Relaxed crystal structures

LiVP (P4/nmm), relaxed in r2SCAN:
{"group": "P4/nmm", "origin": 2, "cell": {"a": 3.71, "c": 6.484}, "sites": [["V", "2a", 0.75, 0.25, 0], ["P", "2c", 0.25, 0.25, 0.2395], ["Li", "2c", 0.25, 0.25, 0.6418]]}

LiWP (P4/nmm), relaxed in r2SCAN:
{"group": "P4/nmm", "origin": 2, "cell": {"a": 3.807, "c": 6.586}, "sites": [["W", "2a", 0.75, 0.25, 0], ["P", "2c", 0.25, 0.25, 0.251], ["Li", "2c", 0.25, 0.25, 0.6416]]}

LiWP (Pmmn), relaxed in r2SCAN:
{"group": "Pmmn", "origin": 2, "cell": {"a": 3.449, "b": 4.132, "c": 6.633}, "sites": [["W", "2b", 0.25, 0.75, 0.0116], ["P", "2a", 0.25, 0.25, 0.2501], ["Li", "2a", 0.25, 0.25, 0.6377]]}

LiTcP (P4/nmm), relaxed in r2SCAN:
{"group": "P4/nmm", "origin": 2, "cell": {"a": 3.851, "c": 6.236}, "sites": [["Tc", "2a", 0.75, 0.25, 0], ["P", "2c", 0.25, 0.25, 0.2296], ["Li", "2c", 0.25, 0.25, 0.6433]]}

LiTcP (P4/nmm), relaxed in PBEsol:
{"group": "P4/nmm", "origin": 2, "cell": {"a": 3.835, "c": 6.183}, "sites": [["Tc", "2a", 0.75, 0.25, 0], ["P", "2c", 0.25, 0.25, 0.2305], ["Li", "2c", 0.25, 0.25, 0.6448]]}

LiTcP (P4/nmm), relaxed in r2SCAN:
{"group": "P4/nmm", "origin": 2, "cell": {"a": 3.971, "c": 5.814}, "sites": [["Tc", "2a", 0.75, 0.25, 0], ["P", "2c", 0.25, 0.25, 0.2239], ["Li", "2b", 0.75, 0.25, 0.5]]}

YbNiP (P63/mmc), relaxed in r2SCAN:
{"group": "P6_3/mmc", "cell": {"a": 3.839, "c": 7.864}, "sites": [["Yb", "2a", 0, 0, 0], ["Ni", "2c", "1/3", "2/3", 0.25], ["P", "2d", "1/3", "2/3", 0.75]]}

LiMoP (Pmmn), relaxed in r2SCAN:
{"group": "Pmmn", "origin": 2, "cell": {"a": 3.491, "b": 4.085, "c": 6.613}, "sites": [["Mo", "2b", 0.25, 0.75, 0.0103], ["P", "2a", 0.25, 0.25, 0.2482], ["Li", "2a", 0.25, 0.25, 0.6375]]}
